Relaxed structures from a DFT study of gaseous Ni(CO)2(OH2); name: aquadicarbonylnickel

They can include metastable forms and fragments. An ion may have rearranged or come apart. Learned potentials proposed many of the starting structures.

The neutral form of Ni(CO)2(OH2) (2 C, 2 H, 1 Ni and 3 O atoms, singlet), relaxed in ωB97X-D3(BJ):
8
pbc="F F F"
Ni 0.237 -0.076 -0.187
C 0.589 -1.79 -0.384
O 0.957 -2.86 -0.548
C 1.449 1.167 -0.483
O 2.329 1.861 -0.705
O -1.67 0.501 0.443
H -1.729 1.341 0.907
H -2.163 -0.145 0.957

The cation of Ni(CO)2(OH2) (2 C, 2 H, 1 Ni and 3 O atoms, charge +1, doublet), relaxed in ωB97X-D3(BJ):
8
pbc="F F F"
Ni 0.015 -0.209 -0.042
C 0.641 -1.946 -0.572
O 1.024 -2.949 -0.885
C 1.579 0.895 -0.311
O 2.493 1.519 -0.474
O -1.624 0.695 0.633
H -2.289 1.137 0.091
H -1.839 0.857 1.56

The anion of Ni(CO)2(OH2) (2 C, 2 H, 1 Ni and 3 O atoms, charge -1, doublet), relaxed in ωB97X-D3(BJ):
8
pbc="F F F"
Ni 0.604 -0.708 -0.539
C -0.299 -2.02 0.207
O -0.898 -2.894 0.703
C 1.497 0.615 -1.276
O 2.091 1.493 -1.768
O -1.198 1.492 1.072
H -0.457 1.483 0.443
H -1.339 0.539 1.158

The neutral form of Ni(CO)(OH2) (1 C, 2 H, 1 Ni and 2 O atoms, singlet), relaxed in ωB97X-D3(BJ):
6
pbc="F F F"
Ni 0.267 -0.121 -0.254
C 1.401 -1.243 -0.792
O 2.172 -2.013 -1.151
O -1.069 1.157 0.414
H -1.936 0.741 0.49
H -0.834 1.479 1.293

The cation of Ni(CO)(OH2) (1 C, 2 H, 1 Ni and 2 O atoms, charge +1, doublet), relaxed in ωB97X-D3(BJ):
6
pbc="F F F"
Ni 0.242 -0.216 -0.134
C 1.528 -1.375 -0.853
O 2.295 -2.067 -1.28
O -1.097 0.987 0.612
H -2.043 0.964 0.423
H -0.926 1.706 1.232

The anion of Ni(CO)(OH2) (1 C, 2 H, 1 Ni and 2 O atoms, charge -1, doublet), relaxed in ωB97X-D3(BJ):
6
pbc="F F F"
Ni 0.257 -0.222 -0.213
C 1.417 -1.256 -0.812
O 2.223 -1.976 -1.232
O -1.121 1.003 0.425
H -1.906 0.652 0.894
H -0.869 1.8 0.938
